Relaxed structures from a DFT study of Al in place of Hf at the 180° domain wall on (110) in polar orthorhombic (Pca21) Hf0.5Zr0.5O2

They can include metastable forms and reference structures, such as a clean host or a free molecule. Learned potentials proposed many of the starting structures, and made any amorphous part.

The defect with the wall at one place (AlHf35O144Zr36, charge -1), relaxed in r2SCAN+rVV10:
216
Lattice="10.1258 0 0 5.0629 7.2776 0 0.0004 -2.2373 32.5797" pbc="T T T"
O 2.197 2.008 0.046
O 7.262 2.008 0.045
Zr 7.649 3.934 0.719
Zr 12.713 3.934 0.72
Zr 2.398 0.144 0.832
Zr 7.461 0.144 0.832
O 4.561 2.887 1.028
O 9.624 2.888 1.028
O 6.287 5.622 1.018
O 11.351 5.622 1.019
O 8.831 5.658 1.116
O 13.893 5.659 1.115
O 3.728 0.57 2.463
O 8.791 0.571 2.463
O 6.969 3.267 2.524
O 12.031 3.267 2.525
O 1.188 0.598 2.638
O 6.251 0.598 2.638
Hf 5.013 6.086 2.748
Hf 10.076 6.086 2.749
Hf 5.039 2.305 2.901
Hf 10.101 2.305 2.901
O 4.411 4.245 3.404
O 9.474 4.245 3.405
O 6.904 5.746 3.758
O 11.967 5.746 3.759
Zr 2.495 0.443 4.337
Zr 7.558 0.443 4.337
Zr 7.571 3.956 4.454
Zr 12.633 3.955 4.454
O 3.777 2.111 4.631
O 8.84 2.111 4.631
O 6.294 2.229 4.715
O 11.357 2.229 4.715
O 9.411 6.646 4.668
O 14.474 6.646 4.667
O 3.774 4.296 6.127
O 8.837 4.296 6.128
O 1.803 -0.17 6.166
O 6.865 -0.17 6.166
O 6.289 4.419 6.205
O 11.351 4.419 6.205
Hf 5.037 2.578 6.389
Hf 10.1 2.578 6.388
Hf 5.02 6.084 6.517
Hf 10.082 6.084 6.518
O 4.379 0.769 7.035
O 9.442 0.769 7.034
O 6.926 2.269 7.385
O 11.989 2.269 7.385
Zr 7.556 4.22 7.947
Zr 12.619 4.22 7.947
Zr 2.465 0.448 8.099
Zr 7.526 0.448 8.099
O 8.783 5.932 8.199
O 13.845 5.932 8.198
O 4.448 3.218 8.306
O 9.511 3.218 8.306
O 6.23 5.953 8.388
O 11.292 5.954 8.389
O 1.201 0.872 9.723
O 6.263 0.871 9.725
O 3.751 0.918 9.828
O 8.813 0.918 9.826
O 7.074 3.582 9.8
O 12.137 3.584 9.798
Hf 9.965 6.394 10.011
Hf 15.027 6.394 10.005
Hf 5.103 2.593 10.134
Hf 10.165 2.593 10.133
O 4.733 4.518 10.744
O 9.795 4.517 10.744
O 7.908 6.111 10.886
O 12.972 6.111 10.887
Zr 2.456 0.754 11.59
Zr 7.517 0.754 11.59
Zr 7.707 4.248 11.694
Zr 12.771 4.248 11.692
O 0.481 -0.286 11.87
O 5.545 -0.286 11.878
O 3.815 2.448 11.863
O 8.877 2.447 11.863
O 6.335 2.483 11.957
O 11.4 2.486 11.95
O 6.372 4.673 13.298
O 11.436 4.676 13.296
O 3.148 0.084 13.371
O 8.202 0.096 13.377
O 8.917 4.699 13.483
O 13.98 4.702 13.485
Hf 5.093 2.908 13.611
Hf 10.158 2.904 13.605
Hf 5.073 -0.873 13.773
Hf 10.131 -0.866 13.759
O 5.709 1.068 14.248
O 10.783 1.066 14.224
O 3.214 2.559 14.596
O 8.286 2.556 14.614
Zr 12.672 4.55 15.19
Zr 7.617 4.551 15.191
Zr 2.547 0.778 15.323
Zr 7.586 0.783 15.337
O 6.34 -1.061 15.481
O 5.781 3.448 15.509
O 10.833 3.462 15.497
O 6.335 6.209 15.464
O 3.831 -0.932 15.578
O 8.883 -0.92 15.562
O 11.373 1.102 16.945
O 6.307 1.093 17.022
O 8.307 3.956 16.984
O 13.399 3.952 16.965
O 8.846 1.239 17.112
O 3.807 1.256 17.095
Hf 10.135 -0.601 17.248
Hf 5.075 -0.611 17.317
Hf 10.129 2.894 17.348
Hf 5.089 2.924 17.375
O 10.828 4.842 17.828
O 5.775 4.868 17.845
O 3.217 -0.902 18.244
O 8.292 -0.909 18.273
Zr 2.551 1.062 18.826
Zr 7.556 1.026 18.868
Zr 12.682 4.567 18.938
O 11.395 2.693 19.003
Zr 7.657 4.595 18.956
O 6.35 2.753 19.081
O 10.838 -0.038 19.154
O 3.835 2.875 19.198
O 8.891 2.889 19.189
O 5.733 -0.112 19.285
O 3.273 0.5 20.618
O 8.377 0.513 20.624
O 11.55 4.672 20.597
O 6.415 4.936 20.609
O 14.01 5.068 20.719
O 9.049 5.168 20.728
Hf 10.163 3.215 20.838
Hf 5.113 3.224 20.874
Hf 10.179 -0.55 21.003
Al 4.922 -0.35 21
O 5.731 1.379 21.432
O 10.881 1.406 21.453
O 3.326 2.908 21.945
O 8.301 2.93 21.87
Zr 7.71 4.915 22.396
Zr 12.639 4.902 22.395
O 6.277 -0.739 22.529
Zr 7.562 1.106 22.503
Zr 2.568 1.147 22.553
O 1.284 -0.741 22.719
O 8.862 -0.59 22.826
O 3.833 -0.542 22.785
O 10.843 3.742 22.799
O 5.841 3.769 22.785
O 6.345 1.395 24.217
O 11.413 1.431 24.244
O 8.348 4.317 24.248
O 13.387 4.293 24.246
O 8.882 1.576 24.336
Hf 5.085 -0.282 24.424
O 3.834 1.57 24.364
Hf 10.146 -0.264 24.467
Hf 10.151 3.235 24.608
Hf 5.08 3.257 24.575
O 5.758 5.203 25.111
O 10.865 5.208 25.068
O 3.259 -0.579 25.526
O 8.323 -0.574 25.543
Zr 2.565 1.378 26.063
Zr 7.612 1.373 26.051
Zr 7.615 4.903 26.165
Zr 12.691 4.898 26.162
O 6.333 3.054 26.305
O 11.399 3.059 26.335
O 5.775 0.29 26.412
O 10.844 0.295 26.423
O 3.817 3.173 26.453
O 8.876 3.175 26.451
O 3.832 -1.919 27.942
O 8.896 -1.92 27.947
O 3.256 0.774 27.91
O 8.319 0.781 27.906
O 6.349 5.219 27.86
O 11.411 5.222 27.857
Hf 5.079 3.517 28.098
Hf 10.141 3.518 28.102
Hf 5.099 -0.255 28.228
Hf 10.156 -0.253 28.237
O 5.748 1.717 28.76
O 10.807 1.717 28.77
O 8.262 3.213 29.131
O 13.326 3.21 29.131
Zr 7.621 5.161 29.666
Zr 12.682 5.16 29.665
Zr 2.584 1.387 29.816
Zr 7.647 1.389 29.812
O 1.323 -0.408 29.932
O 6.387 -0.407 29.929
O 5.668 4.157 30.04
O 10.731 4.158 30.041
O 3.874 -0.388 30.132
O 8.936 -0.386 30.132
O 3.842 1.809 31.463
O 8.904 1.809 31.463
O 8.096 4.52 31.537
O 13.159 4.519 31.536
O 6.353 1.855 31.559
O 11.416 1.855 31.561
Hf 5.206 0.052 31.724
Hf 10.268 0.053 31.726
Hf 5.003 3.535 31.848
Hf 10.066 3.535 31.85
O 0.31 -1.822 32.487
O 5.375 -1.822 32.486

The defect with the wall at one place (AlHf35O144Zr36, charge -1), relaxed in r2SCAN+rVV10:
216
Lattice="10.1258 0 0 5.0629 7.2776 0 0.0004 -2.2373 32.5797" pbc="T T T"
O 2.265 1.999 0.042
O 7.327 1.999 0.043
Zr 7.719 3.92 0.746
Zr 12.781 3.92 0.746
Zr 2.467 0.137 0.85
Zr 7.528 0.136 0.848
O 4.63 2.88 1.026
O 9.692 2.88 1.034
O 6.359 5.613 1.019
O 11.421 5.613 1.019
O 8.901 5.649 1.113
O 13.963 5.652 1.106
O 3.801 0.561 2.454
O 8.863 0.564 2.452
O 12.088 3.25 2.527
O 7.034 3.262 2.533
O 1.257 0.587 2.639
O 6.32 0.59 2.641
Hf 5.078 6.07 2.761
Hf 10.144 6.073 2.767
Hf 5.105 2.3 2.915
Hf 10.164 2.293 2.929
O 4.454 4.232 3.381
O 9.528 4.234 3.404
O 6.95 5.721 3.77
O 12.023 5.725 3.752
Zr 2.557 0.439 4.347
Zr 7.628 0.438 4.345
Zr 7.65 3.948 4.493
Zr 12.689 3.944 4.479
O 3.838 2.097 4.62
O 8.897 2.105 4.637
O 6.353 2.246 4.718
O 11.406 2.234 4.733
O 9.456 6.613 4.665
O 14.53 6.627 4.652
O 1.867 -0.156 6.14
O 6.9 -0.161 6.121
O 3.864 4.268 6.101
O 8.93 4.259 6.178
O 6.391 4.404 6.268
O 11.429 4.421 6.25
Hf 5.101 2.565 6.404
Hf 10.162 2.555 6.473
Hf 5.107 6.059 6.503
Hf 10.148 6.09 6.531
O 9.471 0.73 6.984
O 4.399 0.757 7.001
O 6.944 2.256 7.428
O 12.02 2.264 7.4
Zr 7.68 4.192 8.024
Zr 12.685 4.228 7.982
Zr 2.517 0.483 8.111
Zr 7.617 0.456 8.094
O 8.886 5.919 8.237
O 13.967 5.859 8.159
O 4.399 3.127 8.309
O 6.345 6.054 8.345
O 9.504 3.053 8.441
O 11.401 6.041 8.354
O 8.75 0.56 9.753
O 3.759 0.825 9.765
O 6.86 3.678 9.78
O 11.964 3.666 9.773
O 6.29 0.956 9.875
O 11.251 1.056 9.884
Hf 5.074 6.381 9.993
Hf 10.123 6.39 10.029
Hf 5.057 2.616 10.159
Al 10.315 2.816 10.155
O 9.507 4.545 10.588
O 4.356 4.572 10.609
O 6.936 6.096 11.026
O 11.911 6.074 11.101
Zr 2.464 0.803 11.552
Zr 7.662 0.79 11.55
O 8.96 2.427 11.685
Zr 7.675 4.271 11.658
Zr 12.669 4.313 11.709
O 4.333 -0.342 11.941
O 3.827 2.425 11.875
O 11.403 2.624 11.941
O 9.458 -0.369 11.955
O 6.374 2.576 11.982
O 1.827 0.205 13.404
O 6.914 0.181 13.402
O 8.893 4.562 13.373
O 13.95 4.597 13.4
O 6.355 4.743 13.492
O 11.403 4.736 13.521
Hf 5.091 2.902 13.622
Hf 10.153 2.885 13.581
Hf 5.095 -0.854 13.73
Hf 10.149 -0.876 13.763
O 9.435 1.097 14.225
O 4.417 1.092 14.267
O 6.914 2.593 14.699
O 11.979 2.587 14.681
Zr 7.625 4.54 15.207
Zr 12.672 4.544 15.219
Zr 2.56 0.792 15.321
Zr 7.61 0.787 15.318
O 3.842 -1.057 15.461
O 8.901 -1.053 15.491
O 1.299 -0.936 15.607
O 6.358 -0.938 15.609
O 4.393 3.461 15.579
O 9.462 3.456 15.568
O 3.825 1.108 17.016
O 8.889 1.111 17.012
O 6.341 1.247 17.103
O 11.406 1.247 17.098
O 6.919 3.947 17.062
O 11.982 3.94 17.067
Hf 5.096 -0.594 17.254
Hf 10.159 -0.593 17.258
Hf 5.081 2.913 17.393
Hf 10.139 2.912 17.384
O 4.431 4.883 17.927
O 9.489 4.884 17.917
O 1.913 -0.898 18.288
O 6.974 -0.902 18.287
Zr 2.554 1.049 18.822
Zr 7.618 1.048 18.821
Zr 7.59 4.555 18.968
Zr 12.653 4.554 18.972
O 3.788 2.758 19.089
O 8.85 2.76 19.086
O 4.507 0.045 19.197
O 9.57 0.047 19.197
O 6.301 2.78 19.288
O 11.363 2.778 19.288
O 6.333 4.975 20.619
O 11.396 4.975 20.62
O 2.078 0.409 20.693
O 7.142 0.408 20.692
O 8.884 5.021 20.715
O 13.947 5.021 20.717
Hf 4.97 3.219 20.882
Hf 10.032 3.219 20.88
Hf 5.171 -0.577 21.005
Hf 10.234 -0.577 21.006
O 4.802 1.344 21.643
O 9.863 1.344 21.642
O 7.976 2.937 21.781
O 13.04 2.937 21.782
Zr 7.588 4.863 22.455
Zr 12.65 4.863 22.456
Zr 2.714 1.073 22.568
Zr 7.776 1.073 22.568
O 3.887 -0.727 22.754
O 8.95 -0.727 22.755
O 5.613 3.817 22.764
O 10.676 3.816 22.764
O 1.343 -0.69 22.852
O 6.407 -0.69 22.851
O 6.446 1.499 24.199
O 11.509 1.499 24.199
O 8.269 4.196 24.26
O 13.332 4.196 24.261
O 3.923 1.527 24.374
O 8.986 1.527 24.374
Hf 5.161 -0.263 24.484
Hf 10.224 -0.263 24.485
Hf 5.136 3.233 24.637
Hf 10.198 3.234 24.637
O 5.763 5.174 25.141
O 10.826 5.174 25.14
O 3.27 -0.603 25.494
O 8.333 -0.603 25.494
Zr 2.616 1.372 26.073
Zr 7.679 1.372 26.073
Zr 7.667 4.884 26.19
Zr 12.73 4.884 26.19
O 5.826 0.297 26.403
O 10.889 0.297 26.404
O 6.397 3.04 26.367
O 11.46 3.04 26.366
O 3.88 3.158 26.451
O 8.943 3.158 26.451
O 3.309 0.759 27.901
O 8.372 0.759 27.902
O 6.4 5.225 27.864
O 11.463 5.225 27.863
O 8.948 5.348 27.941
O 14.012 5.348 27.941
Hf 5.137 3.507 28.124
Hf 10.2 3.507 28.125
Hf 5.154 -0.265 28.253
Hf 10.218 -0.265 28.254
O 5.795 1.698 28.77
O 10.858 1.698 28.77
O 8.311 3.197 29.121
O 13.373 3.197 29.12
Zr 7.681 5.149 29.683
Zr 12.744 5.149 29.683
Zr 2.646 1.376 29.835
Zr 7.711 1.376 29.835
O 1.391 -0.418 29.935
O 6.455 -0.418 29.933
O 5.726 4.147 30.041
O 10.789 4.146 30.042
O 3.944 -0.396 30.124
O 9.008 -0.395 30.125
O 3.91 1.8 31.459
O 8.973 1.8 31.461
O 8.163 4.511 31.536
O 13.226 4.513 31.534
O 6.423 1.846 31.561
O 11.486 1.846 31.564
Hf 5.273 0.045 31.741
Hf 10.335 0.045 31.747
Hf 5.072 3.521 31.869
Hf 10.134 3.522 31.87
O 0.379 -1.832 32.48
O 5.441 -1.832 32.48

The defect with the wall at one place (AlHf35O144Zr36, charge -1), relaxed in r2SCAN+rVV10:
216
Lattice="10.1258 0 0 5.0629 7.2776 0 0.0004 -2.2373 32.5797" pbc="T T T"
O 2.2 2.003 0.047
O 7.263 2.003 0.048
Zr 7.652 3.928 0.73
Zr 12.716 3.928 0.73
Zr 2.401 0.14 0.842
Zr 7.463 0.14 0.842
O 4.563 2.883 1.032
O 9.626 2.883 1.031
O 6.291 5.617 1.022
O 11.354 5.617 1.022
O 8.834 5.654 1.118
O 13.897 5.654 1.118
O 3.731 0.566 2.466
O 8.794 0.566 2.466
O 6.969 3.261 2.528
O 12.032 3.262 2.527
O 1.191 0.593 2.641
O 6.254 0.593 2.642
Hf 5.015 6.079 2.758
Hf 10.078 6.079 2.758
Hf 5.04 2.298 2.911
Hf 10.102 2.299 2.91
O 4.41 4.239 3.405
O 9.473 4.239 3.405
O 6.906 5.74 3.761
O 11.969 5.74 3.76
Zr 2.496 0.437 4.346
Zr 7.559 0.437 4.347
Zr 7.57 3.949 4.465
Zr 12.634 3.949 4.465
O 3.777 2.106 4.635
O 8.839 2.106 4.634
O 6.293 2.224 4.719
O 11.356 2.224 4.717
O 9.413 6.641 4.67
O 14.475 6.64 4.671
O 3.777 4.29 6.131
O 8.839 4.291 6.13
O 1.802 -0.174 6.168
O 6.865 -0.175 6.168
O 6.291 4.414 6.21
O 11.354 4.414 6.208
Hf 5.039 2.572 6.402
Hf 10.101 2.572 6.398
Hf 5.021 6.076 6.527
Hf 10.083 6.076 6.525
O 4.379 0.762 7.035
O 9.443 0.763 7.036
O 6.931 2.263 7.385
O 11.993 2.264 7.384
Zr 7.556 4.211 7.96
Zr 12.622 4.213 7.958
Zr 2.462 0.442 8.106
Zr 7.527 0.441 8.108
O 8.779 5.926 8.199
O 13.845 5.927 8.201
O 4.451 3.212 8.315
O 9.514 3.216 8.308
O 6.229 5.947 8.392
O 11.29 5.948 8.39
O 1.196 0.869 9.722
O 6.261 0.87 9.723
O 3.749 0.913 9.827
O 8.812 0.917 9.83
O 7.079 3.57 9.809
O 12.136 3.58 9.804
Hf 9.959 6.386 10.011
Hf 15.027 6.391 10.016
Hf 10.161 2.592 10.144
Hf 5.104 2.589 10.157
O 4.749 4.517 10.75
O 9.786 4.513 10.747
O 7.904 6.103 10.89
O 12.978 6.104 10.884
Zr 2.457 0.757 11.586
Zr 7.512 0.754 11.589
Zr 7.692 4.243 11.715
Zr 12.78 4.24 11.704
O 0.494 -0.296 11.878
O 5.546 -0.288 11.865
O 3.818 2.445 11.873
O 8.871 2.45 11.867
O 6.331 2.486 11.978
O 11.393 2.474 11.952
O 11.422 4.658 13.273
O 3.137 0.092 13.365
O 8.224 0.084 13.35
O 6.355 4.652 13.351
O 8.892 4.697 13.499
O 13.979 4.71 13.49
Hf 10.15 2.906 13.611
Hf 5.057 -0.891 13.744
Hf 5.097 2.898 13.687
Hf 10.137 -0.861 13.768
O 5.707 1.045 14.235
O 10.777 1.075 14.248
O 3.195 2.575 14.573
O 8.261 2.571 14.603
Zr 7.562 4.527 15.226
Zr 12.678 4.556 15.187
Zr 2.581 0.808 15.32
Zr 7.607 0.779 15.307
O 11.389 6.175 15.407
O 1.281 -1.04 15.479
O 10.835 3.461 15.501
O 3.819 -0.906 15.563
O 8.889 -0.919 15.574
O 5.729 3.393 15.632
O 6.476 0.9 16.969
O 11.47 1.157 16.978
O 8.367 3.991 16.981
O 13.386 3.978 16.977
O 8.941 1.278 17.081
O 3.979 1.379 17.09
Hf 5.098 -0.57 17.207
Hf 10.173 -0.565 17.243
Hf 10.177 2.939 17.365
Al 4.912 3.137 17.364
O 5.713 4.857 17.804
O 10.867 4.889 17.825
O 3.228 -0.862 18.235
O 8.376 -0.883 18.309
Zr 2.642 1.125 18.763
Zr 7.574 1.113 18.761
O 6.276 2.748 18.907
Zr 7.555 4.591 18.866
Zr 12.687 4.633 18.918
O 11.406 2.744 19.085
O 3.829 2.945 19.148
O 5.774 -0.046 19.166
O 10.897 -0.021 19.151
O 8.861 2.899 19.186
O 3.279 0.524 20.615
O 8.32 0.502 20.613
O 6.34 4.886 20.579
O 11.407 4.919 20.605
O 8.878 5.062 20.705
O 13.956 5.056 20.732
Hf 5.084 3.206 20.789
Hf 10.144 3.223 20.83
Hf 10.138 -0.533 20.942
Hf 5.082 -0.554 20.973
O 5.801 1.416 21.437
O 10.822 1.411 21.477
O 3.263 2.902 21.895
O 8.327 2.908 21.911
Zr 7.608 4.862 22.416
Zr 12.686 4.866 22.427
Zr 2.547 1.117 22.535
Zr 7.622 1.112 22.532
O 1.267 -0.735 22.671
O 6.334 -0.731 22.699
O 3.812 -0.602 22.823
O 8.879 -0.606 22.826
O 5.777 3.769 22.771
O 10.846 3.773 22.782
O 6.349 1.429 24.233
O 11.413 1.426 24.236
O 3.829 1.563 24.344
O 8.894 1.562 24.349
O 8.318 4.282 24.252
O 13.381 4.274 24.257
Hf 5.087 -0.272 24.468
Hf 10.15 -0.274 24.463
Hf 5.093 3.237 24.592
Hf 10.15 3.239 24.601
O 5.773 5.195 25.094
O 10.832 5.194 25.103
O 3.253 -0.583 25.539
O 8.317 -0.586 25.538
Zr 2.56 1.372 26.064
Zr 7.621 1.372 26.063
Zr 7.621 4.893 26.177
Zr 12.684 4.891 26.18
O 6.339 3.052 26.329
O 11.401 3.05 26.332
O 5.776 0.291 26.421
O 10.839 0.29 26.421
O 3.822 3.164 26.451
O 8.884 3.166 26.451
O 3.255 0.772 27.912
O 8.318 0.772 27.911
O 6.347 5.217 27.861
O 11.41 5.218 27.863
O 8.894 5.352 27.948
O 13.957 5.352 27.948
Hf 5.079 3.51 28.109
Hf 10.142 3.511 28.111
Hf 5.095 -0.26 28.244
Hf 10.158 -0.26 28.243
O 5.745 1.709 28.77
O 10.807 1.71 28.77
O 8.26 3.205 29.13
O 13.322 3.205 29.13
Zr 7.62 5.153 29.675
Zr 12.684 5.153 29.676
Zr 2.586 1.382 29.824
Zr 7.649 1.382 29.824
O 1.326 -0.413 29.934
O 6.389 -0.413 29.935
O 5.667 4.152 30.044
O 10.73 4.152 30.044
O 3.877 -0.392 30.134
O 8.94 -0.392 30.134
O 3.845 1.804 31.465
O 8.907 1.804 31.465
O 8.097 4.514 31.539
O 13.161 4.514 31.54
O 6.357 1.85 31.564
O 11.419 1.85 31.564
Hf 5.208 0.048 31.735
Hf 10.271 0.048 31.734
Hf 5.006 3.529 31.859
Hf 10.069 3.529 31.86
O 0.313 -1.827 32.488
O 5.375 -1.827 32.488

The defect with the wall at one place (AlHf35O144Zr36, charge -1), relaxed in r2SCAN+rVV10:
216
Lattice="10.1258 0 0 5.0629 7.2776 0 0.0004 -2.2373 32.5797" pbc="T T T"
O 2.205 2.003 0.048
O 7.267 2.003 0.048
Zr 7.655 3.927 0.73
Zr 12.719 3.928 0.729
Zr 2.404 0.139 0.839
Zr 7.467 0.139 0.839
O 4.568 2.885 1.032
O 9.631 2.884 1.031
O 6.295 5.617 1.022
O 11.357 5.617 1.021
O 8.837 5.653 1.117
O 13.9 5.653 1.117
O 3.736 0.567 2.459
O 8.799 0.566 2.459
O 6.972 3.26 2.53
O 12.034 3.26 2.529
O 1.194 0.592 2.643
O 6.257 0.593 2.643
Hf 5.017 6.079 2.755
Hf 10.08 6.079 2.755
Hf 5.044 2.3 2.908
Hf 10.106 2.3 2.907
O 4.408 4.238 3.405
O 9.471 4.238 3.405
O 6.899 5.733 3.764
O 11.963 5.734 3.763
Zr 2.5 0.438 4.342
Zr 7.563 0.438 4.342
Zr 7.573 3.953 4.468
Zr 12.637 3.952 4.465
O 3.778 2.107 4.631
O 8.841 2.107 4.631
O 6.293 2.236 4.724
O 11.356 2.234 4.723
O 9.409 6.632 4.662
O 14.472 6.632 4.664
O 1.801 -0.165 6.146
O 6.863 -0.163 6.145
O 3.776 4.288 6.138
O 8.838 4.288 6.139
O 6.292 4.406 6.247
O 11.356 4.406 6.242
Hf 5.028 2.57 6.398
Hf 10.091 2.571 6.395
Hf 5.025 6.08 6.522
Hf 10.086 6.079 6.521
O 4.351 0.75 7
O 9.414 0.752 7.001
O 6.875 2.255 7.428
O 11.938 2.255 7.423
Zr 7.553 4.212 7.994
Zr 12.618 4.213 7.985
Zr 2.489 0.455 8.102
Zr 7.551 0.454 8.103
O 8.828 5.894 8.235
O 13.891 5.897 8.234
O 4.341 3.133 8.322
O 9.405 3.137 8.32
O 6.281 6.01 8.346
O 11.343 6.009 8.338
O 3.763 0.783 9.756
O 8.826 0.791 9.757
O 1.217 0.918 9.843
O 6.277 0.92 9.845
O 6.851 3.615 9.815
O 11.907 3.614 9.802
Hf 10.094 6.347 10.031
Hf 5.027 6.356 10.035
Hf 5.012 2.58 10.174
Hf 10.068 2.58 10.168
O 9.413 4.548 10.667
O 4.358 4.551 10.654
O 6.897 6.041 11.041
O 11.983 6.046 11.007
Zr 2.488 0.723 11.592
Zr 7.542 0.719 11.596
Zr 12.585 4.219 11.732
O 3.709 2.431 11.833
O 8.764 2.435 11.837
Zr 7.503 4.223 11.764
O 4.437 -0.285 11.93
O 9.504 -0.272 11.941
O 11.279 2.45 12.025
O 6.215 2.463 12.04
O 11.302 4.649 13.328
O 2.015 0.09 13.442
O 7.063 0.08 13.429
O 6.241 4.638 13.41
O 13.869 4.715 13.44
O 8.782 4.702 13.479
Hf 9.941 2.903 13.647
Hf 4.891 2.899 13.707
Hf 0.042 -0.889 13.777
Hf 5.073 -0.916 13.771
O 4.718 1.002 14.358
O 9.797 1.03 14.368
O 2.854 2.626 14.505
O 7.887 2.62 14.533
Zr 12.563 4.568 15.167
Zr 7.719 0.744 15.335
Zr 2.681 0.771 15.334
Zr 7.47 4.522 15.272
O 3.805 -1.04 15.512
O 6.314 -1.036 15.545
O 8.884 -1.048 15.5
O 10.614 3.499 15.492
O 1.272 -0.989 15.598
O 5.469 3.432 15.604
O 6.504 1.023 16.949
O 11.51 1.212 16.945
O 8.254 3.891 17.008
O 13.184 3.926 16.976
O 8.993 1.231 17.105
O 3.983 1.368 17.085
Hf 5.119 -0.532 17.223
Hf 10.186 -0.585 17.268
Al 4.719 3.174 17.276
Hf 10.188 2.94 17.393
O 5.647 4.766 17.83
O 10.784 4.894 17.884
O 3.2 -0.865 18.193
O 8.339 -0.908 18.265
Zr 2.646 1.121 18.76
Zr 7.597 1.13 18.762
Zr 7.565 4.56 18.896
Zr 12.671 4.63 18.942
O 10.88 -0.017 19.132
O 11.449 2.744 19.126
O 3.898 2.949 19.085
O 5.768 -0.008 19.155
O 6.424 2.745 19.232
O 8.933 2.891 19.177
O 3.265 0.508 20.607
O 8.303 0.486 20.613
O 11.406 4.94 20.616
O 6.338 4.965 20.602
O 8.882 5.056 20.698
O 13.958 5.051 20.724
Hf 5.113 3.222 20.8
Hf 10.159 3.225 20.844
Hf 5.086 -0.543 20.98
Hf 10.146 -0.532 20.961
O 5.738 1.395 21.521
O 10.819 1.404 21.484
O 3.237 2.903 21.868
O 8.326 2.908 21.908
Zr 7.618 4.872 22.417
Zr 12.694 4.866 22.43
Zr 2.559 1.12 22.537
Zr 7.614 1.114 22.531
O 1.277 -0.726 22.7
O 6.343 -0.741 22.714
O 3.821 -0.609 22.819
O 8.888 -0.606 22.823
O 5.787 3.776 22.774
O 10.846 3.779 22.789
O 6.359 1.433 24.246
O 11.422 1.437 24.239
O 3.839 1.564 24.339
O 8.901 1.561 24.349
O 8.319 4.281 24.256
O 13.387 4.269 24.256
Hf 5.096 -0.271 24.468
Hf 10.158 -0.268 24.466
Hf 5.103 3.238 24.597
Hf 10.155 3.239 24.607
O 5.773 5.195 25.103
O 10.834 5.194 25.112
O 3.257 -0.581 25.536
O 8.32 -0.586 25.537
Zr 2.568 1.375 26.062
Zr 7.629 1.373 26.064
Zr 7.627 4.895 26.177
Zr 12.691 4.891 26.181
O 6.347 3.053 26.336
O 11.408 3.051 26.338
O 5.779 0.293 26.423
O 10.845 0.293 26.422
O 3.83 3.163 26.451
O 8.89 3.166 26.453
O 3.259 0.771 27.912
O 8.322 0.77 27.913
O 6.353 5.22 27.863
O 11.417 5.22 27.865
O 8.901 5.352 27.948
O 13.964 5.351 27.948
Hf 5.086 3.512 28.11
Hf 10.149 3.512 28.112
Hf 5.101 -0.259 28.245
Hf 10.164 -0.259 28.243
O 5.749 1.71 28.772
O 10.81 1.71 28.773
O 8.265 3.206 29.131
O 13.328 3.206 29.13
Zr 7.626 5.155 29.674
Zr 12.69 5.155 29.675
Zr 2.59 1.383 29.822
Zr 7.654 1.383 29.823
O 1.331 -0.412 29.936
O 6.394 -0.412 29.937
O 5.673 4.152 30.044
O 10.736 4.153 30.045
O 3.882 -0.392 30.135
O 8.945 -0.393 30.135
O 3.848 1.804 31.465
O 8.911 1.804 31.466
O 8.102 4.514 31.539
O 13.166 4.514 31.54
O 6.36 1.85 31.565
O 11.423 1.85 31.564
Hf 5.212 0.048 31.733
Hf 10.275 0.048 31.733
Hf 5.01 3.528 31.858
Hf 10.073 3.528 31.858
O 0.318 -1.827 32.488
O 5.38 -1.827 32.488
